Relaxed structures from a DFT study of the (33-61) twin boundary in WC-type TaN

They can include metastable forms and reference structures, such as a clean host or a free molecule. Learned potentials proposed many of the starting structures, and made any amorphous part.

One form of the boundary (48 N and 48 Ta atoms), relaxed in r2SCAN:
96
Lattice="5.0862 0 0 -2.5431 8.7779 0 0 0 24.3182" pbc="T T T"
Ta 2.738 3.677 0.178
N 1.043 2.241 0.42
Ta 2.733 0.831 0.637
N -1.508 8.197 0.852
Ta 0.185 6.764 1.072
N -1.507 5.34 1.337
Ta 0.201 3.918 1.616
N 3.584 2.494 1.872
Ta 0.195 1.081 2.107
N 1.033 8.448 2.294
Ta 2.729 7.012 2.516
N 1.031 5.592 2.786
Ta 2.763 4.183 3.064
N 1.083 2.716 3.386
Ta 2.742 1.328 3.593
N -1.538 8.685 3.782
Ta 0.16 7.251 3.963
N -1.489 5.882 4.121
Ta 0.18 4.459 4.462
N 3.713 2.988 4.638
N 3.62 0.089 5.032
Ta 0.13 1.441 5.127
Ta 2.653 7.353 5.394
N 1.393 4.437 6.371
Ta 3 3.306 6.467
Ta -0.117 5.928 6.697
Ta 2.467 0.149 6.857
N 1.432 7.352 7.01
N 4.156 1.629 7.172
N -1.062 4.437 7.878
Ta 2.333 5.754 8.037
N -1.043 7.3 8.225
Ta 2.377 8.692 8.381
N 1.502 1.25 8.647
Ta -0.152 2.762 8.863
N 1.455 4.207 9.288
Ta -0.197 5.586 9.486
N 1.511 7.022 9.693
Ta -0.194 8.451 9.859
N 4.065 1.107 10.073
Ta 2.353 2.509 10.308
N -1.046 3.901 10.622
Ta 2.337 5.343 10.897
N -1.038 6.787 11.126
Ta 2.357 8.196 11.336
N 1.513 0.841 11.557
Ta -0.186 2.262 11.782
N 1.507 3.673 12.071
Ta -0.195 5.101 12.337
N 1.5 6.537 12.579
Ta -0.19 7.947 12.797
N 4.051 0.581 13.012
Ta 2.358 2.014 13.231
N 4.05 3.438 13.496
Ta 2.342 4.86 13.775
N -1.041 6.284 14.031
Ta 2.348 7.697 14.266
N 1.51 0.33 14.453
Ta -0.186 1.766 14.675
N 1.512 3.186 14.945
Ta -0.22 4.595 15.224
N 1.46 6.062 15.545
Ta -0.198 7.45 15.752
N 4.081 0.093 15.942
Ta 2.383 1.527 16.122
N 4.032 2.895 16.28
Ta 2.363 4.319 16.621
N -1.17 5.79 16.797
N -1.077 8.689 17.191
Ta 2.413 7.337 17.286
Ta -0.11 1.425 17.553
N 1.15 4.34 18.53
Ta -0.457 5.472 18.626
Ta 2.66 2.85 18.856
Ta 0.076 8.629 19.016
N 1.111 1.426 19.169
N -1.613 7.149 19.331
N 3.605 4.34 20.037
Ta 0.21 3.024 20.196
N 3.586 1.478 20.384
Ta 0.166 0.086 20.54
N 1.041 7.527 20.806
Ta 2.695 6.016 21.022
N 1.088 4.571 21.447
Ta 2.74 3.192 21.645
N 1.033 1.756 21.852
Ta 2.737 0.327 22.018
N -1.521 7.671 22.232
Ta 0.19 6.269 22.467
N 3.589 4.877 22.781
Ta 0.206 3.434 23.056
N 3.581 1.991 23.285
Ta 0.186 0.582 23.495
N 1.03 7.937 23.716
Ta 2.729 6.516 23.941
N 1.036 5.104 24.23

One form of the boundary (50 N and 50 Ta atoms), relaxed in r2SCAN:
100
Lattice="5.0862 0 0 -2.5431 8.7779 0 0 0 25.2281" pbc="T T T"
Ta 2.735 5.079 0.161
N 1.036 3.638 0.4
Ta 2.732 2.22 0.629
N 1.04 0.794 0.868
Ta 0.189 8.166 1.113
N -1.508 6.762 1.347
Ta 0.188 5.323 1.582
N 3.577 3.886 1.82
Ta 0.19 2.464 2.073
N 3.579 1.042 2.334
Ta -2.348 8.414 2.593
N 1.032 7.011 2.786
Ta 2.733 5.569 3.017
N 1.034 4.144 3.262
Ta 2.737 2.735 3.549
N 1.066 1.267 3.8
Ta 0.196 8.653 4.074
N -1.529 7.246 4.287
Ta 0.174 5.801 4.451
N 3.627 4.444 4.603
Ta 0.178 2.966 4.897
N 3.641 1.548 5.139
N 1.086 7.433 5.529
Ta 0.126 0.099 5.663
Ta 2.649 5.906 5.876
N 0.892 1.966 6.642
Ta 2.812 1.788 6.937
Ta -0.089 4.462 7.169
Ta -0.083 7.455 7.337
N 1.434 5.93 7.503
N 4.039 0.17 7.658
N 3.972 3.045 8.322
Ta 2.359 4.384 8.558
N -1.023 5.879 8.692
Ta 2.37 7.292 8.832
N -1.045 8.642 9.099
Ta -0.143 1.375 9.244
N 1.461 2.805 9.722
Ta -0.19 4.18 9.947
N 1.517 5.628 10.163
Ta -0.194 7.055 10.322
N 1.515 8.5 10.524
Ta 2.343 1.108 10.768
N 4.042 2.486 11.056
Ta 2.345 3.941 11.359
N -1.033 5.394 11.578
Ta 2.355 6.807 11.788
N -1.034 8.232 12.02
Ta -0.192 0.861 12.243
N 1.508 2.258 12.514
Ta -0.192 3.699 12.775
N 1.507 5.14 13.014
Ta -0.189 6.558 13.243
N 1.503 7.984 13.482
Ta 2.354 0.612 13.727
N 4.051 2.016 13.961
Ta 2.355 3.455 14.196
N -1.034 4.891 14.434
Ta 2.353 6.314 14.688
N -1.036 7.736 14.948
Ta 4.891 0.364 15.207
N 1.511 1.767 15.4
Ta -0.19 3.209 15.631
N 1.51 4.634 15.876
Ta -0.194 6.043 16.163
N 1.477 7.511 16.414
Ta 2.347 0.125 16.688
N 4.072 1.532 16.901
Ta 2.369 2.977 17.065
N -1.084 4.334 17.217
Ta 2.365 5.812 17.511
N -1.098 7.23 17.753
N 1.457 1.345 18.143
Ta 2.417 8.679 18.277
Ta -0.105 2.872 18.49
N 1.652 6.811 19.256
Ta -0.269 6.99 19.551
Ta 2.632 4.316 19.783
Ta 2.627 1.323 19.951
N 1.109 2.848 20.117
N -1.496 8.608 20.272
N -1.429 5.733 20.936
Ta 0.184 4.394 21.173
N 3.566 2.899 21.306
Ta 0.173 1.485 21.446
N 3.588 0.136 21.713
Ta 2.686 7.403 21.858
N 1.082 5.973 22.336
Ta 2.733 4.598 22.561
N 1.026 3.15 22.777
Ta 2.737 1.723 22.937
N 1.028 0.278 23.138
Ta 0.2 7.67 23.382
N -1.499 6.292 23.67
Ta 0.198 4.837 23.973
N 3.576 3.384 24.192
Ta 0.188 1.971 24.402
N 3.578 0.546 24.634
Ta 2.735 7.917 24.857
N 1.035 6.519 25.128

The cleaved cell (48 N and 48 Ta atoms, net moment 0.3 μB), relaxed in r2SCAN:
96
Lattice="5.0862 0 0 -2.5431 8.7779 0 0 0 37.3182" pbc="T T F"
Ta -0.049 6.041 6.689
N 1.397 7.477 6.973
Ta 2.631 0.321 7.118
N 4.136 1.466 7.293
N -0.964 4.565 7.671
Ta 2.321 5.788 7.986
N -1.016 7.253 8.183
Ta 2.395 8.646 8.452
N 1.481 1.237 8.648
Ta -0.205 2.786 8.726
N 1.468 4.234 9.187
Ta -0.195 5.598 9.435
N 1.532 7.001 9.673
Ta -0.18 8.432 9.888
N 4.071 1.095 10.076
Ta 2.339 2.52 10.242
N -1.051 3.91 10.546
Ta 2.342 5.335 10.857
N -1.03 6.773 11.107
Ta 2.368 8.185 11.333
N 1.516 0.844 11.531
Ta -0.19 2.263 11.728
N 1.508 3.666 12.014
Ta -0.193 5.094 12.298
N 1.504 6.525 12.55
Ta -0.185 7.94 12.782
N 4.052 0.582 12.985
Ta 2.357 2.013 13.189
N 4.047 3.43 13.45
Ta 2.345 4.855 13.736
N -1.038 6.278 13.999
Ta 2.351 7.692 14.242
N 1.514 0.328 14.424
Ta -0.184 1.764 14.637
N 1.514 3.179 14.9
Ta -0.215 4.588 15.19
N 1.466 6.062 15.507
Ta -0.194 7.446 15.724
N 4.086 0.092 15.913
Ta 2.386 1.525 16.087
N 4.033 2.89 16.243
Ta 2.353 4.314 16.582
N -1.17 5.786 16.765
N -1.071 8.688 17.163
Ta 2.419 7.334 17.255
Ta -0.102 1.427 17.519
N 1.183 4.37 18.519
Ta -0.437 5.472 18.582
Ta 2.676 2.856 18.825
Ta 0.087 8.63 18.984
N 1.123 1.431 19.136
N -1.597 7.145 19.305
N 3.624 4.348 20.008
Ta 0.226 3.031 20.166
N 3.6 1.477 20.35
Ta 0.181 0.088 20.505
N 1.058 7.523 20.779
Ta 2.695 6.017 20.992
N 1.106 4.576 21.422
Ta 2.754 3.193 21.615
N 1.046 1.758 21.815
Ta 2.752 0.327 21.984
N -1.511 7.665 22.199
Ta 0.206 6.27 22.446
N 3.599 4.88 22.753
Ta 0.217 3.435 23.026
N 3.593 1.992 23.248
Ta 0.2 0.577 23.454
N 1.042 7.93 23.682
Ta 2.742 6.516 23.922
N 1.047 5.108 24.197
Ta 2.751 3.679 24.47
N 1.054 2.244 24.687
Ta 2.749 0.827 24.911
N -1.494 8.188 25.138
Ta 0.197 6.756 25.371
N -1.502 5.35 25.649
Ta 0.199 3.918 25.897
N 3.585 2.5 26.15
Ta 0.217 1.083 26.357
N 1.049 8.417 26.574
Ta 2.734 7.016 26.832
N 1.026 5.568 27.081
Ta 2.754 4.16 27.376
N 1.037 2.741 27.558
Ta 2.761 1.306 27.876
N -1.456 8.757 27.992
Ta 0.163 7.291 28.227
N -1.46 5.933 28.531
Ta 0.222 4.414 28.798
N 3.731 2.967 29
Ta 0.161 1.427 29.225
N 1.247 8.696 29.415
Ta 2.231 6.763 29.767
Ta 2.208 3.373 30.281
N 1.518 5.142 30.629

One form of the boundary (48 N and 48 Ta atoms, net moment 2.7 μB), relaxed in r2SCAN:
96
Lattice="5.0862 0 0 -2.5431 8.7779 0 0 0 24.3169" pbc="T T T"
Ta 2.747 3.681 0.178
N 1.051 2.243 0.418
Ta 2.741 0.834 0.637
N -1.501 8.199 0.852
Ta 0.192 6.768 1.073
N -1.498 5.346 1.335
Ta 0.208 3.92 1.612
N 3.593 2.495 1.869
Ta 0.202 1.083 2.106
N 1.039 8.451 2.294
Ta 2.736 7.015 2.516
N 1.035 5.597 2.778
Ta 2.767 4.187 3.065
N 1.087 2.713 3.377
Ta 2.748 1.33 3.591
N -1.532 8.687 3.782
Ta 0.165 7.253 3.962
N -1.482 5.887 4.122
Ta 0.199 4.461 4.456
N 3.724 2.989 4.636
N 3.624 0.091 5.035
Ta 0.135 1.443 5.123
Ta 2.653 7.352 5.394
N 1.367 4.405 6.391
Ta 2.986 3.301 6.451
Ta -0.127 5.92 6.697
Ta 2.463 0.147 6.856
N 1.425 7.345 7.009
N 4.146 1.63 7.178
N -1.075 4.427 7.878
Ta 2.323 5.745 8.038
N -1.052 7.296 8.225
Ta 2.368 8.685 8.38
N 1.491 1.251 8.651
Ta -0.146 2.758 8.86
N 1.442 4.2 9.293
Ta -0.208 5.582 9.487
N 1.502 7.017 9.692
Ta -0.203 8.446 9.859
N 4.059 1.106 10.071
Ta 2.341 2.504 10.316
N -1.053 3.895 10.621
Ta 2.328 5.341 10.898
N -1.047 6.784 11.125
Ta 2.348 8.193 11.334
N 1.506 0.84 11.554
Ta -0.194 2.258 11.783
N 1.5 3.667 12.067
Ta -0.204 5.097 12.336
N 1.492 6.535 12.576
Ta -0.198 7.944 12.795
N 4.044 0.579 13.011
Ta 2.351 2.01 13.232
N 4.041 3.432 13.493
Ta 2.335 4.858 13.77
N -1.05 6.282 14.028
Ta 2.341 7.695 14.264
N 1.504 0.327 14.453
Ta -0.193 1.763 14.674
N 1.508 3.181 14.936
Ta -0.224 4.591 15.223
N 1.456 6.065 15.535
Ta -0.204 7.448 15.75
N 4.076 0.091 15.941
Ta 2.378 1.525 16.121
N 4.025 2.891 16.281
Ta 2.344 4.317 16.615
N -1.181 5.789 16.795
N -1.081 8.687 17.193
Ta 2.408 7.335 17.282
Ta -0.11 1.425 17.553
N 1.177 4.373 18.55
Ta -0.443 5.477 18.61
Ta 2.67 2.858 18.855
Ta 0.08 8.631 19.014
N 1.118 1.433 19.168
N -1.603 7.148 19.337
N 3.618 4.351 20.037
Ta 0.22 3.033 20.196
N 3.595 1.482 20.383
Ta 0.176 0.093 20.539
N 1.053 7.527 20.81
Ta 2.689 6.02 21.019
N 1.101 4.578 21.452
Ta 2.751 3.196 21.646
N 1.041 1.761 21.85
Ta 2.747 0.332 22.017
N -1.516 7.672 22.229
Ta 0.202 6.274 22.474
N 3.596 4.882 22.78
Ta 0.215 3.437 23.057
N 3.591 1.994 23.283
Ta 0.195 0.584 23.493
N 1.038 7.938 23.713
Ta 2.737 6.52 23.942
N 1.043 5.111 24.225

One form of the boundary (50 N and 50 Ta atoms, net moment 1.4 μB), relaxed in r2SCAN:
100
Lattice="5.0862 0 0 -2.5431 8.7779 0 0 0 25.2421" pbc="T T T"
Ta 2.737 5.079 0.161
N 1.037 3.638 0.4
Ta 2.733 2.221 0.629
N 1.041 0.795 0.869
Ta 0.19 8.167 1.113
N -1.507 6.763 1.348
Ta 0.189 5.324 1.582
N 3.578 3.888 1.82
Ta 0.191 2.464 2.073
N 3.58 1.043 2.334
Ta -2.347 8.414 2.593
N 1.032 7.011 2.787
Ta 2.733 5.569 3.017
N 1.034 4.145 3.262
Ta 2.738 2.736 3.547
N 1.068 1.266 3.801
Ta 0.197 8.653 4.075
N -1.528 7.247 4.289
Ta 0.173 5.802 4.453
N 3.625 4.445 4.6
Ta 0.177 2.968 4.898
N 3.644 1.548 5.134
N 1.088 7.434 5.533
Ta 0.129 0.099 5.662
Ta 2.646 5.903 5.878
N 0.9 1.973 6.637
Ta 2.82 1.796 6.929
Ta -0.093 4.461 7.173
Ta -0.084 7.458 7.343
N 1.432 5.928 7.507
N 4.039 0.174 7.663
N 3.97 3.04 8.333
Ta 2.356 4.382 8.564
N -1.025 5.879 8.699
Ta 2.368 7.291 8.838
N -1.049 8.639 9.105
Ta -0.143 1.372 9.258
N 1.461 2.804 9.733
Ta -0.193 4.179 9.953
N 1.515 5.626 10.169
Ta -0.196 7.053 10.329
N 1.516 8.497 10.533
Ta 2.343 1.107 10.777
N 4.043 2.488 11.07
Ta 2.344 3.941 11.366
N -1.035 5.393 11.584
Ta 2.353 6.806 11.794
N -1.036 8.231 12.027
Ta -0.192 0.86 12.253
N 1.506 2.258 12.522
Ta -0.194 3.698 12.782
N 1.506 5.14 13.021
Ta -0.19 6.557 13.25
N 1.502 7.983 13.49
Ta 2.353 0.611 13.734
N 4.05 2.015 13.969
Ta 2.354 3.454 14.203
N -1.035 4.89 14.441
Ta 2.352 6.314 14.694
N -1.037 7.735 14.955
Ta 4.89 0.364 15.214
N 1.511 1.767 15.408
Ta -0.19 3.208 15.638
N 1.509 4.633 15.883
Ta -0.194 6.042 16.168
N 1.475 7.511 16.422
Ta 2.346 0.125 16.696
N 4.071 1.531 16.91
Ta 2.37 2.976 17.074
N -1.082 4.333 17.221
Ta 2.366 5.81 17.519
N -1.101 7.23 17.755
N 1.456 1.344 18.154
Ta 2.414 8.679 18.283
Ta -0.103 2.875 18.499
N 1.643 6.805 19.258
Ta -0.277 6.982 19.55
Ta 2.636 4.317 19.794
Ta 2.627 1.32 19.964
N 1.111 2.85 20.128
N -1.496 8.604 20.284
N -1.427 5.737 20.954
Ta 0.188 4.395 21.185
N 3.568 2.899 21.32
Ta 0.175 1.486 21.459
N 3.592 0.139 21.726
Ta 2.686 7.406 21.879
N 1.082 5.974 22.354
Ta 2.736 4.599 22.574
N 1.028 3.152 22.79
Ta 2.739 1.724 22.95
N 1.028 0.281 23.154
Ta 0.2 7.671 23.398
N -1.5 6.29 23.691
Ta 0.199 4.837 23.987
N 3.578 3.384 24.205
Ta 0.19 1.972 24.415
N 3.579 0.547 24.648
Ta 2.735 7.918 24.874
N 1.037 6.52 25.144

One form of the boundary (94 N and 94 Ta atoms), relaxed in r2SCAN:
188
Lattice="10.1724 0 0 2.5431 8.7779 0 0 0 23.6241" pbc="T T T"
Ta 2.712 3.686 0.14
Ta 7.813 3.683 0.165
N 1.014 2.269 0.388
N 6.11 2.262 0.395
Ta 2.709 0.845 0.611
Ta 7.805 0.841 0.627
N 3.56 8.2 0.825
N 8.653 8.196 0.819
Ta 5.259 6.758 1.027
Ta 10.36 6.758 1.021
N 3.561 5.329 1.32
N 8.666 5.326 1.312
Ta 5.246 3.918 1.569
Ta 10.369 3.934 1.619
N 3.546 2.523 1.849
N 8.654 2.527 1.875
Ta 5.261 1.077 2.071
Ta 10.35 1.099 2.094
N 6.11 8.447 2.22
N 11.19 8.443 2.247
Ta 2.715 7.007 2.468
Ta 7.813 6.99 2.45
N 6.105 5.567 2.742
N 11.235 5.64 2.657
Ta 2.678 4.196 3.115
Ta 7.869 4.185 3.146
N 1.032 2.702 3.297
N 6.118 2.678 3.324
Ta 7.805 1.336 3.594
Ta 2.704 1.37 3.558
N 3.537 8.702 3.747
N 8.629 8.685 3.704
Ta 5.237 7.272 3.846
Ta 10.341 7.217 3.858
N 8.744 5.845 4.094
N 3.684 5.849 4.192
Ta 5.278 4.309 4.406
N 3.618 3.005 4.699
N 8.677 3.044 4.79
N 3.604 0.071 4.876
N 8.701 0.008 4.951
Ta 5.17 1.47 5.094
Ta 10.23 1.535 5.107
Ta 7.74 7.329 5.213
Ta 2.546 7.296 5.28
Ta 9.872 4.689 5.589
N 1.616 4.904 5.933
N 6.607 4.747 5.965
Ta 4.993 6.06 6.385
Ta 2.44 0.11 6.616
Ta 10.059 8.74 6.623
Ta 2.459 3.046 6.824
N 6.519 7.383 6.811
N 4.039 1.545 6.95
Ta 7.493 2.927 6.886
N 9.094 1.512 6.96
N 9.095 4.398 7.403
N 4.014 4.477 7.444
Ta 2.377 5.842 7.651
Ta 7.482 5.785 7.678
N 4.049 7.283 7.942
N 9.106 7.307 7.97
Ta 12.553 8.677 8.048
Ta 7.456 8.68 8.104
N 6.626 1.323 8.233
N 1.544 1.36 8.222
Ta 9.999 2.741 8.442
Ta 4.896 2.769 8.445
N 1.494 4.151 8.738
N 6.599 4.123 8.771
Ta 9.988 5.6 9.023
Ta 4.906 5.582 9.12
N 11.701 7.016 9.29
N 6.608 7.008 9.376
Ta 4.915 8.442 9.546
Ta 10.003 8.434 9.53
N 4.068 1.096 9.743
N 9.16 1.09 9.733
Ta 2.364 2.514 9.923
Ta 7.454 2.498 9.937
N 4.057 3.911 10.24
N 9.16 3.912 10.207
Ta 2.358 5.337 10.507
Ta 7.464 5.33 10.511
N 4.059 6.767 10.775
N 9.16 6.756 10.753
Ta 2.37 8.185 10.978
Ta 7.459 8.186 10.989
N 1.519 0.839 11.181
N 6.611 0.84 11.179
Ta 4.911 2.264 11.402
Ta 9.996 2.262 11.397
N 1.517 3.679 11.665
N 6.604 3.679 11.675
Ta 4.903 5.095 11.977
Ta 10.003 5.092 11.952
N 6.606 6.516 12.207
N 11.701 6.509 12.2
Ta 4.911 7.936 12.439
Ta 10.006 7.933 12.423
N 4.062 0.582 12.631
N 9.156 0.578 12.637
Ta 2.356 2.02 12.833
Ta 7.456 2.02 12.839
N 9.154 3.449 13.132
N 4.05 3.452 13.124
Ta 2.347 4.844 13.431
Ta 7.47 4.86 13.381
N 4.061 6.251 13.687
N 9.17 6.255 13.661
Ta 2.365 7.679 13.906
Ta 7.455 7.701 13.883
N 6.605 0.33 14.032
N 1.526 0.335 14.059
Ta 4.903 1.788 14.262
Ta 10 1.771 14.28
N 1.48 3.138 14.469
N 6.611 3.211 14.554
Ta 10.038 4.582 14.927
Ta 4.847 4.593 14.958
N 6.597 6.1 15.136
N 11.683 6.076 15.109
Ta 4.91 7.441 15.406
Ta 10.011 7.408 15.37
N 4.087 0.093 15.516
N 9.179 0.076 15.559
Ta 7.478 1.506 15.658
Ta 2.375 1.561 15.67
N 3.971 2.933 15.906
N 9.032 2.929 16.004
Ta 7.438 4.469 16.218
N 9.097 5.773 16.511
N 4.038 5.734 16.602
N 9.111 8.707 16.688
N 4.014 8.77 16.763
Ta 2.485 7.243 16.919
Ta 7.546 7.308 16.906
Ta 4.975 1.449 17.025
Ta 10.169 1.482 17.092
Ta 2.844 4.089 17.401
N 11.099 3.873 17.745
N 6.108 4.031 17.777
Ta 7.723 2.718 18.197
Ta 2.656 0.038 18.435
Ta 10.276 8.668 18.428
N 6.197 1.395 18.623
Ta 10.257 5.732 18.636
Ta 5.222 5.851 18.698
N 8.676 7.233 18.762
N 3.621 7.265 18.772
N 3.62 4.38 19.215
N 8.702 4.301 19.256
Ta 10.339 2.936 19.463
Ta 5.234 2.993 19.49
N 3.609 1.471 19.782
N 8.666 1.495 19.754
Ta 0.163 0.101 19.861
Ta 5.259 0.098 19.916
N 11.171 7.418 20.034
N 6.089 7.455 20.045
Ta 2.716 6.037 20.254
Ta 7.82 6.009 20.257
N 11.222 4.627 20.55
N 6.117 4.655 20.583
Ta 2.727 3.178 20.835
Ta 7.809 3.196 20.932
N 1.014 1.762 21.102
N 6.107 1.77 21.188
Ta 2.713 0.344 21.342
Ta 7.8 0.336 21.358
N 3.555 7.688 21.545
N 8.647 7.682 21.556
Ta 5.262 6.28 21.749
Ta 10.352 6.264 21.735
N 3.555 4.866 22.019
N 8.658 4.867 22.053
Ta 5.252 3.447 22.323
Ta 10.357 3.44 22.319
N 3.555 2.022 22.565
N 8.656 2.011 22.587
Ta 0.173 0.593 22.79
Ta 5.256 0.592 22.801
N 6.104 7.938 22.991
N 11.197 7.939 22.993
Ta 2.719 6.516 23.21
Ta 7.805 6.514 23.214
N 6.111 5.099 23.487
N 11.198 5.099 23.477

One form of the boundary (48 N and 48 Ta atoms), relaxed in r2SCAN:
96
Lattice="5.0862 0 0 -2.5431 8.7779 0 0 0 23.8646" pbc="T T T"
N 1.049 5.086 0.086
Ta 2.742 3.664 0.361
N 1.044 2.238 0.613
Ta 2.735 0.82 0.838
N -1.503 8.175 1.047
Ta 0.195 6.74 1.257
N -1.498 5.316 1.543
Ta 0.201 3.906 1.798
N 3.582 2.495 2.065
Ta 0.193 1.068 2.3
N 1.042 8.431 2.457
Ta 2.743 6.985 2.701
N 1.046 5.555 2.995
Ta 2.789 4.164 3.298
N 1.063 2.716 3.547
Ta 2.738 1.355 3.789
N -1.546 8.682 3.966
Ta 0.162 7.261 4.086
N -1.38 5.833 4.458
Ta 0.226 4.318 4.687
N 3.651 2.999 4.9
N 3.581 0.091 5.143
Ta 0.064 1.496 5.357
Ta 2.606 7.36 5.501
N 1.496 4.755 6.273
Ta -0.14 6.083 6.669
Ta 2.421 0.133 6.912
N 1.405 7.407 7.103
Ta 2.394 3.019 7.218
N 4.027 1.574 7.25
N -1.084 4.477 7.758
Ta 2.35 5.809 8.008
N -1.058 7.304 8.26
Ta 2.348 8.717 8.402
N 1.524 1.37 8.556
Ta -0.201 2.791 8.774
N 1.492 4.146 9.102
Ta -0.211 5.599 9.435
N 1.506 7.038 9.691
Ta -0.188 8.46 9.871
N 4.054 1.11 10.072
Ta 2.348 2.523 10.273
N -1.043 3.924 10.576
Ta 2.343 5.354 10.854
N -1.044 6.792 11.103
Ta 2.352 8.208 11.317
N 1.503 0.86 11.522
Ta -0.193 2.279 11.748
N 1.495 3.692 12.018
Ta -0.199 5.114 12.294
N 1.499 6.54 12.545
Ta -0.192 7.958 12.77
N 4.046 0.603 12.979
Ta 2.348 2.038 13.189
N 4.041 3.462 13.475
Ta 2.342 4.872 13.731
N -1.039 6.283 13.997
Ta 2.35 7.71 14.232
N 1.501 0.347 14.389
Ta -0.2 1.793 14.633
N 1.497 3.223 14.927
Ta -0.246 4.613 15.23
N 1.48 6.062 15.48
Ta -0.195 7.423 15.722
N 4.089 0.096 15.898
Ta 2.381 1.517 16.019
N 3.923 2.945 16.39
Ta 2.317 4.46 16.619
N -1.108 5.779 16.833
N -1.038 8.687 17.075
Ta 2.479 7.282 17.29
Ta -0.063 1.418 17.434
N 1.047 4.023 18.205
Ta 2.683 2.695 18.602
Ta 0.122 8.645 18.844
N 1.138 1.371 19.035
Ta 0.149 5.759 19.15
N -1.484 7.204 19.183
N 3.627 4.301 19.69
Ta 0.194 2.969 19.941
N 3.601 1.473 20.192
Ta 0.195 0.061 20.334
N 1.019 7.408 20.488
Ta 2.744 5.987 20.706
N 1.051 4.632 21.034
Ta 2.754 3.179 21.368
N 1.037 1.74 21.624
Ta 2.731 0.317 21.803
N -1.511 7.668 22.004
Ta 0.195 6.255 22.205
N 3.587 4.854 22.508
Ta 0.2 3.424 22.786
N 3.587 1.986 23.035
Ta 0.191 0.57 23.25
N 1.04 7.917 23.454
Ta 2.736 6.499 23.68

The cleaved cell (48 N and 48 Ta atoms, net moment 3.4 μB), relaxed in r2SCAN:
96
Lattice="5.0862 0 0 -2.5431 8.7779 0 0 0 37.3169" pbc="T T F"
Ta 2.513 5.756 6.898
N -1.152 7.193 7.126
Ta 2.458 8.648 7.281
N 1.382 1.298 7.557
Ta -0.106 2.733 7.728
N 1.451 4.231 7.962
Ta -0.193 5.6 8.209
N 1.522 6.993 8.406
Ta -0.192 8.436 8.606
N 4.045 1.088 8.865
Ta 2.359 2.51 9.054
N -1.033 3.935 9.379
Ta 2.344 5.338 9.655
N -1.022 6.764 9.901
Ta 2.358 8.187 10.11
N 1.527 0.834 10.329
Ta -0.182 2.261 10.558
N 1.516 3.674 10.823
Ta -0.186 5.097 11.097
N 1.51 6.529 11.334
Ta -0.18 7.941 11.559
N 4.062 0.578 11.777
Ta 2.368 2.01 11.993
N 4.058 3.432 12.256
Ta 2.353 4.856 12.534
N -1.033 6.282 12.79
Ta 2.359 7.693 13.032
N 1.523 0.323 13.216
Ta -0.173 1.763 13.442
N 1.526 3.18 13.698
Ta -0.204 4.59 13.99
N 1.476 6.064 14.295
Ta -0.185 7.447 14.514
N 4.096 0.089 14.705
Ta 2.397 1.524 14.884
N 4.044 2.888 15.047
Ta 2.358 4.317 15.38
N -1.16 5.789 15.559
Ta 2.431 7.334 16.048
N -1.058 8.686 15.957
Ta -0.086 1.425 16.317
N 1.21 4.377 17.323
Ta -0.415 5.475 17.372
Ta 2.696 2.856 17.619
Ta 0.105 8.629 17.779
N 1.144 1.431 17.932
N -1.575 7.146 18.101
N 3.647 4.349 18.8
Ta 0.247 3.032 18.96
N 3.621 1.479 19.147
Ta 0.203 0.091 19.304
N 1.08 7.525 19.577
Ta 2.718 6.018 19.784
N 1.128 4.577 20.215
Ta 2.778 3.194 20.408
N 1.068 1.756 20.613
Ta 2.775 0.329 20.783
N -1.486 7.669 20.996
Ta 0.23 6.274 21.242
N 3.623 4.884 21.542
Ta 0.241 3.434 21.815
N 3.617 1.988 22.044
Ta 0.224 0.58 22.257
N 1.069 7.935 22.484
Ta 2.767 6.521 22.713
N 1.072 5.116 22.985
Ta 2.773 3.679 23.251
N 1.079 2.234 23.49
Ta 2.775 0.828 23.718
N -1.467 8.193 23.946
Ta 0.227 6.768 24.168
N -1.474 5.354 24.413
Ta 0.226 3.915 24.662
N 3.615 2.492 24.932
Ta 0.238 1.07 25.183
N 1.076 8.437 25.404
Ta 2.78 7.023 25.638
N 1.075 5.603 25.853
Ta 2.767 4.184 26.133
N 1.091 2.705 26.401
Ta 2.783 1.317 26.653
N -1.45 8.665 26.884
Ta 0.224 7.224 27.092
N -1.442 5.905 27.173
Ta 0.194 4.434 27.446
N 3.688 2.997 27.689
N 3.812 0.103 28.148
Ta 0.234 1.569 28.12
Ta 2.738 7.26 28.664
N 0.755 3.643 29.331
Ta 2.741 3.515 29.383
Ta 2.685 0.2 29.735
N 3.347 5.408 29.929
Ta 0.188 5.658 29.905
N 1.141 7.321 30.284
N 3.126 1.93 30.419
